Relaxed surfaces of Hg5TeSe4 (P3m1)

Miller indices refer to the conventional cell with roughly a = 4.5 Å, c = 36.7 Å. A slab's termination, or an adsorbate's site, needn't be the most stable one. Unless it was free, the lattice is the bulk crystal's, which may come from another functional.

A (11-20) slab (50 Hg, 40 Se and 10 Te atoms), relaxed in r2SCAN+rVV10:
100
Lattice="7.6139 0 0 0 36.0179 0 0 0 23.0518" pbc="T T F"
Te 7.42 31.408 6.648
Te 7.381 23.983 6.659
Se 7.522 2.626 7.044
Se 2.622 27.735 7.003
Se 2.679 35.106 7
Se 2.684 6.132 7.053
Se 7.492 9.668 7.054
Se 2.658 13.231 7.053
Se 7.454 16.756 7.05
Se 2.619 20.329 7.057
Hg 2.023 25.273 7.488
Hg 2.092 32.636 7.506
Hg 0.39 28.919 7.641
Hg 0.473 0.208 7.736
Hg 2.073 10.815 7.75
Hg 2.024 17.921 7.739
Hg 0.385 21.502 7.669
Hg 2.133 3.71 7.773
Hg 0.478 7.252 7.755
Hg 0.451 14.348 7.76
Hg 6.476 25.013 9.093
Hg 6.496 32.348 9.113
Te 3.812 23.996 9.198
Te 3.842 31.322 9.209
Hg 6.444 3.432 9.313
Hg 3.746 6.981 9.314
Hg 6.417 10.51 9.311
Hg 3.737 14.087 9.308
Se 3.81 16.773 9.335
Hg 6.391 17.635 9.3
Se 6.319 20.324 9.35
Hg 3.724 21.159 9.311
Se 6.365 27.69 9.323
Hg 3.737 28.466 9.278
Se 6.365 35.025 9.335
Hg 3.763 35.853 9.281
Se 3.873 2.534 9.358
Se 6.327 6.113 9.359
Se 3.836 9.663 9.353
Se 6.304 13.198 9.357
Se 0.019 2.511 11.526
Hg 2.566 3.353 11.526
Se 2.558 6.067 11.526
Hg 0.019 6.931 11.526
Se 0.011 9.637 11.526
Hg 2.556 10.503 11.526
Se 2.53 13.206 11.526
Hg 7.589 14.042 11.526
Se 7.582 16.749 11.526
Hg 2.53 17.547 11.526
Se 2.531 20.272 11.526
Hg 0.005 21.184 11.526
Te 7.529 24.022 11.526
Hg 2.582 24.893 11.526
Se 2.583 27.618 11.526
Hg 0.053 28.508 11.526
Te 7.578 31.352 11.526
Hg 2.621 32.278 11.526
Se 2.599 34.99 11.526
Hg 0.047 35.812 11.526
Se 3.873 2.534 13.694
Hg 6.444 3.432 13.738
Se 6.327 6.113 13.693
Hg 3.746 6.981 13.738
Se 3.836 9.663 13.699
Hg 6.417 10.51 13.741
Se 6.304 13.198 13.695
Hg 3.737 14.087 13.744
Se 3.81 16.773 13.717
Se 6.319 20.324 13.702
Hg 3.724 21.159 13.741
Se 6.365 27.69 13.729
Se 6.365 35.025 13.717
Hg 6.391 17.635 13.752
Hg 3.737 28.466 13.774
Te 3.842 31.322 13.843
Hg 3.763 35.853 13.77
Te 3.812 23.996 13.854
Hg 6.496 32.348 13.939
Hg 6.476 25.013 13.958
Hg 0.473 0.208 15.316
Hg 2.133 3.71 15.279
Hg 0.478 7.252 15.296
Hg 2.073 10.815 15.302
Hg 0.451 14.348 15.292
Hg 2.024 17.921 15.313
Hg 0.385 21.502 15.382
Hg 0.39 28.919 15.411
Hg 2.092 32.636 15.546
Hg 2.023 25.273 15.563
Se 7.522 2.626 16.008
Se 2.684 6.132 15.999
Se 7.492 9.668 15.998
Se 2.658 13.231 15.998
Se 7.454 16.756 16.002
Se 2.619 20.329 15.995
Se 2.622 27.735 16.049
Se 2.679 35.106 16.052
Te 7.381 23.983 16.393
Te 7.42 31.408 16.404

A (11-20) slab with Hg2 beyond the crystal's formula (52 Hg, 40 Se and 10 Te atoms), relaxed in r2SCAN+rVV10:
102
Lattice="7.6139 0 0 0 36.0179 0 0 0 27.4477" pbc="T T F"
Hg 2.191 19.755 8.044
Te 3.58 23.934 8.817
Te 3.623 31.359 8.847
Se 3.723 2.581 9.245
Se 3.635 16.711 9.247
Se 6.442 20.276 9.224
Se 6.434 27.674 9.198
Se 6.495 35.06 9.2
Se 6.497 6.091 9.252
Se 3.694 9.634 9.254
Se 6.452 13.198 9.253
Hg 5.832 25.208 9.685
Hg 5.909 32.589 9.704
Hg 4.138 21.4 9.755
Hg 4.209 28.87 9.838
Hg 4.29 0.164 9.936
Hg 5.83 17.872 9.918
Hg 5.946 3.668 9.972
Hg 4.294 7.217 9.952
Hg 5.891 10.776 9.958
Hg 4.241 14.297 9.978
Hg 2.661 24.954 11.245
Hg 2.697 32.295 11.313
Te 0.005 23.935 11.395
Te 0.044 31.27 11.406
Hg 2.642 3.387 11.514
Hg 7.562 6.93 11.516
Hg 2.61 10.465 11.51
Hg 7.537 14.069 11.498
Se 7.61 16.752 11.537
Hg 2.576 17.644 11.482
Hg 7.578 21.088 11.466
Se 2.576 27.634 11.521
Hg 7.567 28.409 11.46
Se 2.57 34.975 11.534
Hg 7.584 35.801 11.481
Se 0.074 2.487 11.554
Se 2.529 6.071 11.555
Se 0.031 9.619 11.558
Se 2.48 13.155 11.567
Se 2.563 20.31 11.619
Se 3.838 2.468 13.724
Hg 6.387 3.308 13.724
Se 6.366 6.023 13.724
Hg 3.827 6.895 13.724
Se 3.826 9.601 13.724
Hg 6.367 10.486 13.724
Se 6.334 13.184 13.724
Hg 3.781 14.016 13.724
Se 3.743 16.715 13.724
Hg 6.288 17.514 13.724
Se 6.403 20.234 13.724
Hg 3.946 21.242 13.724
Te 3.72 24.036 13.724
Hg 6.401 24.857 13.724
Se 6.423 27.578 13.724
Hg 3.89 28.444 13.724
Te 3.78 31.293 13.724
Hg 6.436 32.223 13.724
Se 6.417 34.939 13.724
Hg 3.867 35.77 13.724
Se 2.563 20.31 15.829
Se 0.074 2.487 15.893
Hg 2.642 3.387 15.934
Se 2.529 6.071 15.893
Hg 7.562 6.93 15.932
Se 0.031 9.619 15.889
Hg 2.61 10.465 15.938
Se 2.48 13.155 15.881
Se 7.61 16.752 15.911
Se 2.576 27.634 15.927
Se 2.57 34.975 15.913
Hg 7.537 14.069 15.95
Hg 2.576 17.644 15.966
Hg 7.578 21.088 15.982
Hg 7.567 28.409 15.988
Te 0.044 31.27 16.042
Hg 7.584 35.801 15.967
Te 0.005 23.935 16.053
Hg 2.697 32.295 16.135
Hg 2.661 24.954 16.203
Hg 4.29 0.164 17.511
Hg 5.946 3.668 17.475
Hg 4.294 7.217 17.496
Hg 5.891 10.776 17.49
Hg 4.241 14.297 17.47
Hg 5.83 17.872 17.53
Hg 4.209 28.87 17.61
Hg 4.138 21.4 17.692
Hg 5.909 32.589 17.743
Hg 5.832 25.208 17.763
Se 3.723 2.581 18.203
Se 6.497 6.091 18.195
Se 3.694 9.634 18.194
Se 6.452 13.198 18.194
Se 3.635 16.711 18.201
Se 6.442 20.276 18.224
Se 6.434 27.674 18.25
Se 6.495 35.06 18.247
Te 3.58 23.934 18.631
Te 3.623 31.359 18.6
Hg 2.191 19.755 19.404

A (11-20) slab with Hg4Te4 beyond the crystal's formula (54 Hg, 40 Se and 14 Te atoms), relaxed in r2SCAN+rVV10:
108
Lattice="7.6139 0 0 0 36.0179 0 0 0 31.8436" pbc="T T F"
Hg 1.422 25.97 8.772
Te 3.323 24.093 8.857
Te 7.091 27.79 8.857
Hg 5.236 25.907 9.078
Te 7.543 31.37 11.023
Te 7.306 23.871 11.129
Se 0.004 2.532 11.442
Se 2.771 6.047 11.444
Se 7.565 9.577 11.448
Se 2.703 13.147 11.445
Se 7.499 16.676 11.444
Se 2.602 20.273 11.436
Se 2.764 27.539 11.409
Se 2.793 35.048 11.397
Hg 0.445 28.751 11.729
Hg 2.169 24.975 11.778
Hg 2.214 32.575 11.903
Hg 0.57 0.11 12.147
Hg 0.566 7.163 12.149
Hg 2.073 17.845 12.139
Hg 0.34 21.358 12.09
Hg 2.225 3.62 12.165
Hg 2.144 10.726 12.151
Hg 0.497 14.265 12.152
Hg 6.446 25.052 13.513
Hg 6.599 32.221 13.497
Te 3.94 31.213 13.593
Hg 6.543 3.333 13.713
Hg 3.84 6.869 13.711
Se 3.901 9.566 13.748
Hg 6.475 10.412 13.698
Se 6.35 13.108 13.743
Hg 3.783 14 13.697
Se 3.841 16.69 13.733
Hg 6.434 17.527 13.697
Hg 3.711 21.078 13.699
Te 3.824 23.897 13.679
Se 6.521 27.683 13.678
Hg 3.872 28.348 13.651
Se 6.467 34.92 13.733
Hg 3.881 35.774 13.681
Se 3.969 2.458 13.756
Se 6.419 6.02 13.755
Se 6.296 20.211 13.779
Se 0.118 2.41 15.922
Hg 2.656 3.268 15.922
Se 2.635 5.986 15.922
Hg 0.096 6.863 15.922
Se 0.078 9.567 15.922
Hg 2.632 10.412 15.922
Se 2.587 13.118 15.922
Hg 0.023 13.912 15.922
Se 7.608 16.63 15.922
Hg 2.542 17.447 15.922
Se 2.525 20.173 15.922
Hg 0.025 21.123 15.922
Te 7.477 23.948 15.922
Hg 2.481 24.885 15.922
Se 2.699 27.563 15.922
Hg 0.176 28.469 15.922
Te 0.084 31.297 15.922
Hg 2.76 32.19 15.922
Se 2.714 34.903 15.922
Hg 0.153 35.701 15.922
Se 3.969 2.458 18.088
Hg 6.543 3.333 18.13
Se 6.419 6.02 18.088
Hg 3.84 6.869 18.133
Se 3.901 9.566 18.095
Hg 6.475 10.412 18.146
Se 6.35 13.108 18.1
Hg 3.783 14 18.146
Se 3.841 16.69 18.11
Hg 6.434 17.527 18.146
Se 6.296 20.211 18.065
Hg 3.711 21.078 18.145
Se 6.467 34.92 18.111
Te 3.824 23.897 18.165
Se 6.521 27.683 18.166
Hg 3.872 28.348 18.192
Hg 3.881 35.774 18.162
Hg 6.446 25.052 18.331
Te 3.94 31.213 18.251
Hg 6.599 32.221 18.347
Hg 0.57 0.11 19.697
Hg 2.225 3.62 19.679
Hg 0.566 7.163 19.695
Hg 2.144 10.726 19.692
Hg 0.497 14.265 19.691
Hg 2.073 17.845 19.705
Hg 0.34 21.358 19.753
Hg 2.214 32.575 19.941
Hg 2.169 24.975 20.066
Hg 0.445 28.751 20.114
Se 0.004 2.532 20.402
Se 2.771 6.047 20.4
Se 7.565 9.577 20.396
Se 2.703 13.147 20.399
Se 7.499 16.676 20.4
Se 2.602 20.273 20.408
Se 2.764 27.539 20.435
Se 2.793 35.048 20.447
Te 7.306 23.871 20.715
Te 7.543 31.37 20.821
Hg 5.236 25.907 22.766
Te 3.323 24.093 22.986
Te 7.091 27.79 22.987
Hg 1.422 25.97 23.071

A (11-20) slab with Hg6Te4 beyond the crystal's formula (56 Hg, 40 Se and 14 Te atoms), relaxed in r2SCAN+rVV10:
110
Lattice="7.6139 0 0 0 36.0179 0 0 0 31.8436" pbc="T T F"
Te 3.342 31.588 8.842
Hg 1.436 33.467 8.786
Te 7.109 35.293 8.92
Hg 5.252 33.406 9.104
Hg 5.838 27.291 10.195
Te 7.335 23.943 11.053
Te 7.314 31.345 11.095
Se 7.611 2.603 11.401
Se 2.751 6.082 11.448
Se 2.684 13.186 11.447
Se 7.472 16.707 11.446
Se 2.599 20.292 11.448
Se 2.56 27.713 11.361
Se 2.8 34.96 11.422
Se 7.547 9.606 11.454
Hg 0.465 0.074 11.808
Hg 2.202 32.388 11.776
Hg 1.989 25.235 11.859
Hg 0.241 28.778 11.968
Hg 2.123 10.762 12.149
Hg 2.041 17.874 12.146
Hg 0.364 21.46 12.069
Hg 2.221 3.647 12.175
Hg 0.541 7.187 12.158
Hg 0.477 14.298 12.158
Hg 6.435 24.98 13.489
Hg 6.391 32.406 13.513
Te 3.763 23.97 13.59
Hg 3.729 28.395 13.627
Hg 6.529 3.335 13.677
Hg 3.83 6.923 13.7
Hg 6.466 10.444 13.708
Hg 3.772 14.02 13.703
Se 3.818 16.718 13.735
Hg 6.392 17.582 13.686
Se 6.299 20.276 13.743
Hg 3.711 21.125 13.694
Te 3.796 31.242 13.683
Se 6.494 35.043 13.701
Hg 3.877 35.782 13.666
Se 3.952 2.467 13.755
Se 6.395 6.037 13.753
Se 3.884 9.614 13.752
Se 6.337 13.142 13.756
Se 6.342 27.635 13.815
Se 0.103 2.498 15.922
Hg 2.662 3.325 15.922
Se 2.633 6.03 15.922
Hg 0.079 6.854 15.922
Se 0.059 9.572 15.922
Hg 2.596 10.45 15.922
Se 2.554 13.158 15.922
Hg 0.001 14.005 15.922
Se 7.587 16.713 15.922
Hg 2.536 17.501 15.922
Se 2.535 20.233 15.922
Hg 0.004 21.102 15.922
Te 7.463 23.945 15.922
Hg 2.495 24.833 15.922
Se 2.599 27.556 15.922
Hg 0.159 28.559 15.922
Te 7.486 31.352 15.922
Hg 2.488 32.314 15.922
Se 2.69 34.977 15.922
Hg 0.149 35.822 15.922
Se 6.342 27.635 18.029
Se 3.952 2.467 18.089
Se 6.395 6.037 18.091
Hg 3.83 6.923 18.144
Se 3.884 9.614 18.091
Hg 6.466 10.444 18.136
Se 6.337 13.142 18.088
Hg 3.772 14.02 18.14
Se 3.818 16.718 18.109
Se 6.299 20.276 18.1
Hg 3.711 21.125 18.15
Se 6.494 35.043 18.142
Hg 6.529 3.335 18.167
Hg 6.392 17.582 18.157
Hg 3.729 28.395 18.216
Te 3.796 31.242 18.16
Hg 3.877 35.782 18.178
Te 3.763 23.97 18.254
Hg 6.391 32.406 18.331
Hg 6.435 24.98 18.355
Hg 2.221 3.647 19.669
Hg 0.541 7.187 19.685
Hg 2.123 10.762 19.695
Hg 0.477 14.298 19.686
Hg 2.041 17.874 19.698
Hg 0.364 21.46 19.775
Hg 0.241 28.778 19.876
Hg 0.465 0.074 20.035
Hg 1.989 25.235 19.985
Hg 2.202 32.388 20.068
Se 7.611 2.603 20.443
Se 2.751 6.082 20.396
Se 7.547 9.606 20.39
Se 2.684 13.186 20.396
Se 7.472 16.707 20.397
Se 2.599 20.292 20.396
Se 2.8 34.96 20.422
Se 2.56 27.713 20.483
Te 7.314 31.345 20.748
Te 7.335 23.943 20.79
Hg 5.838 27.291 21.648
Hg 5.252 33.406 22.74
Te 7.109 35.293 22.924
Te 3.342 31.588 23.002
Hg 1.436 33.467 23.058

A (11-20) slab with Te2 beyond the crystal's formula (50 Hg, 40 Se and 12 Te atoms), relaxed in r2SCAN+rVV10:
102
Lattice="7.6139 0 0 0 36.0179 0 0 0 27.4477" pbc="T T F"
Te 1.47 31.289 7.489
Hg 0.053 33.233 8.668
Te 3.476 24.012 8.873
Te 3.692 31.554 9.087
Se 6.738 35.528 9.1
Se 6.311 27.808 9.216
Se 3.637 2.167 9.35
Se 6.42 6.138 9.274
Se 3.667 9.741 9.272
Se 6.42 13.228 9.277
Se 3.556 16.729 9.262
Se 6.349 20.331 9.261
Hg 5.416 3.875 9.612
Hg 5.71 25.356 9.689
Hg 5.721 17.929 9.924
Hg 4.132 21.537 9.865
Hg 4.06 28.895 9.929
Hg 4.221 7.347 9.981
Hg 5.907 10.805 10.015
Hg 4.205 14.323 9.968
Hg 4.426 35.688 10.158
Te 7.156 31.463 11.243
Hg 2.498 24.997 11.298
Se 7.552 2.702 11.371
Te 7.474 23.98 11.371
Se 2.554 5.968 11.51
Se 0.005 9.528 11.542
Hg 2.519 10.511 11.533
Hg 7.474 14.108 11.542
Se 7.522 16.789 11.535
Hg 2.498 17.603 11.521
Se 2.457 20.315 11.542
Hg 7.489 21.116 11.519
Se 2.367 27.701 11.534
Hg 7.402 28.642 11.519
Hg 0.231 0.087 11.561
Hg 2.543 3.159 11.558
Hg 0.004 6.759 11.594
Se 2.425 13.198 11.562
Hg 2.26 31.863 11.561
Se 2.559 34.776 11.637
Se 3.929 2.555 13.724
Hg 6.694 3.323 13.724
Se 6.251 6.039 13.724
Hg 3.645 6.933 13.724
Se 3.777 9.618 13.724
Hg 6.375 10.382 13.724
Se 6.287 13.121 13.724
Hg 3.752 13.992 13.724
Se 3.714 16.718 13.724
Hg 6.254 17.599 13.724
Se 6.227 20.31 13.724
Hg 3.685 21.258 13.724
Te 3.631 24.085 13.724
Hg 6.339 24.907 13.724
Se 6.283 27.632 13.724
Hg 3.728 28.482 13.724
Te 3.852 31.315 13.724
Hg 6.696 32.566 13.724
Se 6.474 35.206 13.724
Hg 3.795 35.946 13.724
Se 2.559 34.776 15.811
Hg 0.231 0.087 15.886
Hg 2.543 3.159 15.89
Se 2.554 5.968 15.938
Hg 0.004 6.759 15.853
Se 0.005 9.528 15.906
Hg 2.519 10.511 15.915
Se 2.425 13.198 15.885
Hg 7.474 14.108 15.905
Se 7.522 16.789 15.912
Hg 2.498 17.603 15.927
Se 2.457 20.315 15.906
Hg 7.489 21.116 15.928
Se 2.367 27.701 15.914
Hg 7.402 28.642 15.929
Hg 2.26 31.863 15.887
Se 7.552 2.702 16.077
Te 7.474 23.98 16.077
Hg 2.498 24.997 16.149
Te 7.156 31.463 16.204
Hg 4.426 35.688 17.289
Hg 5.907 10.805 17.433
Hg 4.221 7.347 17.466
Hg 4.205 14.323 17.48
Hg 5.721 17.929 17.524
Hg 4.06 28.895 17.519
Hg 4.132 21.537 17.583
Hg 5.416 3.875 17.835
Hg 5.71 25.356 17.759
Se 3.637 2.167 18.098
Se 6.42 6.138 18.174
Se 3.667 9.741 18.176
Se 6.42 13.228 18.171
Se 3.556 16.729 18.186
Se 6.349 20.331 18.187
Se 6.311 27.808 18.232
Se 6.738 35.528 18.348
Te 3.692 31.554 18.361
Te 3.476 24.012 18.575
Hg 0.053 33.233 18.779
Te 1.47 31.289 19.959

A (11-20) slab with Hg6Se2Te2 beyond the crystal's formula (56 Hg, 42 Se and 12 Te atoms), relaxed in r2SCAN+rVV10:
110
Lattice="7.6139 0 0 0 36.0179 0 0 0 27.4477" pbc="T T F"
Te 0.181 31.381 6.583
Se 2.608 35.38 7.051
Hg 2.42 32.768 7.492
Hg 1.515 29.153 7.72
Hg 0.457 35.374 8.234
Te 3.498 24.056 8.865
Hg 3.652 28.231 9.021
Se 3.72 2.89 9.141
Se 6.221 27.753 9.14
Hg 6.685 31.846 9.071
Se 6.411 13.292 9.243
Se 3.565 16.801 9.245
Se 6.299 20.374 9.243
Hg 3.904 0.319 9.3
Se 6.498 6.173 9.25
Se 3.654 9.683 9.255
Te 3.963 31.383 9.276
Se 6.112 34.845 9.613
Hg 5.832 25.227 9.705
Hg 5.825 10.878 9.924
Hg 5.756 17.958 9.943
Hg 4.06 21.557 9.855
Hg 6.001 3.732 10.012
Hg 4.287 7.272 9.957
Hg 4.202 14.404 9.951
Hg 2.612 25.09 11.32
Te 7.571 24.01 11.442
Hg 7.348 28.533 11.43
Hg 2.707 3.469 11.497
Hg 7.568 7.092 11.472
Se 7.607 9.756 11.544
Hg 2.588 10.562 11.501
Hg 7.496 14.135 11.501
Se 7.545 16.818 11.529
Hg 2.515 17.714 11.486
Se 2.386 20.381 11.543
Hg 7.372 21.189 11.507
Se 2.375 27.716 11.46
Te 0.332 31.343 11.465
Hg 2.991 32.731 11.514
Se 2.523 35.302 11.475
Se 0.107 2.559 11.573
Se 2.505 6.159 11.558
Se 2.448 13.244 11.551
Hg 7.487 35.911 11.728
Se 3.914 2.667 13.724
Hg 6.49 3.574 13.724
Se 6.373 6.22 13.724
Hg 3.788 6.997 13.724
Se 3.787 9.696 13.724
Hg 6.326 10.578 13.724
Se 6.279 13.272 13.724
Hg 3.717 14.104 13.724
Se 3.677 16.799 13.724
Hg 6.249 17.546 13.724
Se 6.222 20.274 13.724
Hg 3.705 21.204 13.724
Te 3.671 24.036 13.724
Hg 6.313 25.017 13.724
Se 6.213 27.714 13.724
Hg 3.578 28.223 13.724
Te 3.8 31.269 13.724
Hg 6.453 31.987 13.724
Se 6.213 34.834 13.724
Hg 3.802 36.008 13.724
Hg 7.487 35.911 15.72
Se 0.107 2.559 15.875
Se 2.505 6.159 15.89
Se 7.607 9.756 15.904
Hg 2.588 10.562 15.947
Se 2.448 13.244 15.897
Hg 7.496 14.135 15.946
Se 7.545 16.818 15.919
Se 2.386 20.381 15.904
Hg 7.372 21.189 15.941
Hg 2.991 32.731 15.934
Hg 2.707 3.469 15.951
Hg 7.568 7.092 15.976
Hg 2.515 17.714 15.962
Te 7.571 24.01 16.006
Se 2.375 27.716 15.988
Hg 7.348 28.533 16.018
Te 0.332 31.343 15.983
Se 2.523 35.302 15.973
Hg 2.612 25.09 16.128
Hg 6.001 3.732 17.435
Hg 4.287 7.272 17.491
Hg 5.825 10.878 17.524
Hg 4.202 14.404 17.497
Hg 5.756 17.958 17.505
Hg 4.06 21.557 17.592
Hg 5.832 25.227 17.743
Se 6.112 34.845 17.835
Hg 3.904 0.319 18.148
Se 6.498 6.173 18.198
Se 3.654 9.683 18.193
Se 6.411 13.292 18.204
Se 3.565 16.801 18.203
Se 6.299 20.374 18.205
Te 3.963 31.383 18.172
Se 3.72 2.89 18.306
Se 6.221 27.753 18.308
Hg 3.652 28.231 18.427
Hg 6.685 31.846 18.376
Te 3.498 24.056 18.582
Hg 0.457 35.374 19.214
Hg 1.515 29.153 19.728
Hg 2.42 32.768 19.955
Se 2.608 35.38 20.397
Te 0.181 31.381 20.865

A (11-20) slab with Hg6 beyond the crystal's formula (56 Hg, 40 Se and 10 Te atoms), relaxed in r2SCAN+rVV10:
106
Lattice="7.6139 0 0 0 36.0179 0 0 0 27.4477" pbc="T T F"
Hg 0.699 10.312 7.921
Hg 1.931 13.236 7.959
Hg 0.422 16.128 8.092
Te 3.652 23.986 8.856
Te 3.669 31.462 8.853
Se 3.782 2.695 9.246
Se 6.497 6.229 9.239
Se 3.758 9.723 9.226
Se 6.333 13.309 9.237
Se 3.741 16.854 9.168
Se 6.498 20.314 9.198
Se 6.476 27.781 9.204
Se 6.534 35.162 9.203
Hg 5.884 25.317 9.687
Hg 5.956 32.688 9.712
Hg 6.058 17.825 9.839
Hg 4.245 28.969 9.844
Hg 4.332 0.272 9.94
Hg 6.037 10.792 9.883
Hg 4.029 14.36 9.855
Hg 4.28 21.491 9.85
Hg 6.008 3.794 9.977
Hg 4.258 7.278 9.982
Hg 2.715 25.04 11.264
Hg 2.742 32.396 11.319
Hg 2.667 10.629 11.433
Hg 7.474 14.168 11.434
Hg 2.655 17.687 11.397
Hg 7.6 21.167 11.427
Te 0.057 24.021 11.386
Te 0.089 31.365 11.409
Hg 2.685 3.484 11.506
Hg 7.557 7.09 11.488
Se 2.612 27.723 11.518
Hg 7.6 28.501 11.479
Se 2.61 35.08 11.534
Hg 0.009 35.905 11.481
Se 0.114 2.595 11.56
Se 2.518 6.167 11.583
Se 0.076 9.747 11.637
Se 2.445 13.278 11.648
Se 0.075 16.824 11.65
Se 2.585 20.368 11.55
Se 3.874 2.572 13.724
Hg 6.415 3.424 13.724
Se 6.407 6.138 13.724
Hg 3.885 6.996 13.724
Se 3.763 9.699 13.724
Hg 6.241 10.591 13.724
Se 6.362 13.274 13.724
Hg 3.889 14.187 13.724
Se 3.767 16.854 13.724
Hg 6.26 17.735 13.724
Se 6.419 20.402 13.724
Hg 3.873 21.267 13.724
Te 3.763 24.093 13.724
Hg 6.448 24.901 13.724
Se 6.451 27.642 13.724
Hg 3.922 28.526 13.724
Te 3.826 31.384 13.724
Hg 6.479 32.321 13.724
Se 6.459 35.04 13.724
Hg 3.909 35.87 13.724
Se 0.076 9.747 15.811
Se 2.445 13.278 15.8
Se 0.075 16.824 15.798
Se 0.114 2.595 15.888
Hg 2.685 3.484 15.942
Se 2.518 6.167 15.865
Se 2.585 20.368 15.897
Se 2.612 27.723 15.93
Se 2.61 35.08 15.914
Hg 7.557 7.09 15.96
Hg 2.667 10.629 16.015
Hg 7.474 14.168 16.014
Hg 7.6 21.167 16.021
Hg 7.6 28.501 15.969
Te 0.089 31.365 16.039
Hg 0.009 35.905 15.967
Hg 2.655 17.687 16.05
Te 0.057 24.021 16.062
Hg 2.742 32.396 16.128
Hg 2.715 25.04 16.184
Hg 4.332 0.272 17.507
Hg 6.008 3.794 17.471
Hg 4.258 7.278 17.466
Hg 6.037 10.792 17.564
Hg 4.029 14.36 17.593
Hg 6.058 17.825 17.608
Hg 4.28 21.491 17.598
Hg 4.245 28.969 17.603
Hg 5.956 32.688 17.736
Hg 5.884 25.317 17.761
Se 3.782 2.695 18.202
Se 6.497 6.229 18.208
Se 3.758 9.723 18.222
Se 6.333 13.309 18.211
Se 6.498 20.314 18.249
Se 6.476 27.781 18.244
Se 6.534 35.162 18.245
Se 3.741 16.854 18.28
Te 3.652 23.986 18.592
Te 3.669 31.462 18.595
Hg 0.422 16.128 19.356
Hg 0.699 10.312 19.526
Hg 1.931 13.236 19.488

A (11-20) slab with Hg8 beyond the crystal's formula (58 Hg, 40 Se and 10 Te atoms), relaxed in r2SCAN+rVV10:
108
Lattice="7.6139 0 0 0 36.0179 0 0 0 27.4477" pbc="T T F"
Hg 1.755 6.953 7.922
Hg 0.671 9.962 7.94
Hg 1.96 12.955 8.039
Hg 0.466 16.141 8.099
Te 3.621 24.009 8.86
Te 3.602 31.49 8.856
Se 3.701 2.737 9.232
Se 6.362 6.245 9.23
Se 3.815 9.834 9.223
Se 6.365 13.329 9.214
Se 3.745 16.834 9.159
Se 6.478 20.33 9.197
Se 6.427 27.814 9.207
Se 6.438 35.209 9.203
Hg 5.85 25.347 9.688
Hg 5.883 32.731 9.715
Hg 6.042 17.837 9.84
Hg 4.266 21.516 9.847
Hg 4.195 28.999 9.846
Hg 4.225 0.309 9.946
Hg 4.071 7.312 9.873
Hg 6.128 10.821 9.906
Hg 4.043 14.332 9.854
Hg 5.942 3.79 9.992
Hg 2.675 25.066 11.263
Hg 2.67 32.424 11.32
Hg 7.469 7.107 11.446
Hg 2.704 10.674 11.435
Hg 7.481 14.214 11.41
Hg 2.658 17.697 11.374
Hg 7.592 21.185 11.419
Te 0.02 24.045 11.385
Te 0.016 31.402 11.409
Hg 2.629 3.566 11.486
Se 2.573 20.381 11.546
Se 2.562 27.751 11.519
Hg 7.552 28.534 11.483
Se 2.522 35.109 11.54
Hg 7.536 35.948 11.474
Se 0.055 2.635 11.571
Se 2.451 6.225 11.628
Se 0.12 9.751 11.662
Se 2.449 13.318 11.668
Se 0.071 16.861 11.653
Se 3.776 2.611 13.724
Hg 6.31 3.44 13.724
Se 6.379 6.157 13.724
Hg 3.897 7.047 13.724
Se 3.791 9.741 13.724
Hg 6.261 10.647 13.724
Se 6.387 13.318 13.724
Hg 3.919 14.236 13.724
Se 3.761 16.897 13.724
Hg 6.249 17.779 13.724
Se 6.405 20.443 13.724
Hg 3.852 21.288 13.724
Te 3.723 24.115 13.724
Hg 6.408 24.92 13.724
Se 6.402 27.666 13.724
Hg 3.874 28.554 13.724
Te 3.757 31.413 13.724
Hg 6.407 32.363 13.724
Se 6.379 35.082 13.724
Hg 3.832 35.909 13.724
Se 2.451 6.225 15.82
Se 0.12 9.751 15.785
Se 2.449 13.318 15.779
Se 0.071 16.861 15.794
Se 0.055 2.635 15.877
Se 2.573 20.381 15.901
Se 2.562 27.751 15.929
Se 2.522 35.109 15.908
Hg 2.629 3.566 15.962
Hg 7.469 7.107 16.002
Hg 2.704 10.674 16.012
Hg 7.481 14.214 16.038
Hg 7.592 21.185 16.029
Hg 7.552 28.534 15.965
Te 0.016 31.402 16.038
Hg 7.536 35.948 15.973
Hg 2.658 17.697 16.074
Te 0.02 24.045 16.062
Hg 2.67 32.424 16.128
Hg 2.675 25.066 16.185
Hg 4.225 0.309 17.502
Hg 5.942 3.79 17.455
Hg 6.128 10.821 17.542
Hg 4.071 7.312 17.575
Hg 4.043 14.332 17.594
Hg 6.042 17.837 17.608
Hg 4.266 21.516 17.6
Hg 4.195 28.999 17.602
Hg 5.883 32.731 17.733
Hg 5.85 25.347 17.76
Se 3.701 2.737 18.216
Se 6.362 6.245 18.218
Se 3.815 9.834 18.224
Se 6.365 13.329 18.234
Se 6.427 27.814 18.241
Se 6.438 35.209 18.245
Se 3.745 16.834 18.289
Se 6.478 20.33 18.25
Te 3.621 24.009 18.588
Te 3.602 31.49 18.592
Hg 0.466 16.141 19.349
Hg 1.96 12.955 19.408
Hg 1.755 6.953 19.526
Hg 0.671 9.962 19.507
